Crystal record: CuAlGaS3Br (Cm)

This crystal was modelled from CuGa2S3Br (Cm; itself a constructed crystal) by replacing 50% of the Ga by Al in an ordered pattern.

Method
The geometry is from r2SCAN (our DFT code, 500 eV cutoff) under symmetry constraints. Single-point runs followed with the hybrid HSE06 (our DFT code). Values from PBEsol (our DFT code) follow a separate relaxation.

Computing times, on virtual CPUs of a shared Intel Xeon server
Method | k-points | One run
r2SCAN (our DFT code) | 7×7×4 | 2 min on 1 CPU
PBEsol (our DFT code) | 7×7×4 | 91 s on 1 CPU
SCAN+rVV10 (VASP) | 7×7×4 | not given
r2SCAN+D3(BJ) (our DFT code) | 7×7×4 | 3.7 min on 2 CPUs
HSE06 (our DFT code) | 4×4×2 | 80 s on 1 CPU
DD-PBE0 (our DFT code) | 4×4×2 | 84 s on 1 CPU
One run is the wall time to compute the 7-atom cell from scratch, at fixed geometry with those k-points, plus any analysis of its bands, orbitals and charges, which differs between methods. One run of DD-PBE0 (our DFT code) leaves out the run for its permittivity.

The formation energy's elemental references include the Br2 molecule and the S8 molecule.

Structure
The crystal is monoclinic (Cm). Its primitive cell in POSCAR format:
CuAlGaS3Br
1.0
6.2302 -1.847 0.0074
6.2302 1.847 0.0074
-1.0442 0 6.5617
S Cu Al Ga Br
3 1 1 1 1
Direct
0.5492 0.5492 0.1965
0.2942 0.2942 0.4432
0.0431 0.0431 0.6881
0.0012 0.0012 0.0039
0.7323 0.7323 0.2564
0.4852 0.4852 0.5052
0.791 0.791 0.9449

Properties
Band gap (eV): r2SCAN gives 1.52, HSE06 gives 2.49, PBEsol gives 1.16
Formation energy (eV/atom): r2SCAN gives −0.964, PBEsol gives −0.819
Volume per atom (Å³): r2SCAN gives 21.58, PBEsol gives 21.05
Mean static permittivity: r2SCAN gives 7.6
Bulk modulus (GPa): PBEsol gives 46
Harmonic-mean electron mass (m_e): r2SCAN gives 0.254, PBEsol gives 0.214

In r2SCAN the gap is nearly direct; the valence edge is mainly Cu d and S p.

Stability
At 0 K, r2SCAN finds no imaginary vibration at the zone centre. Its r2SCAN energy of mixing from CuGa2S3Br and CuAl2S3Br in the Cm structure is −3 meV/atom.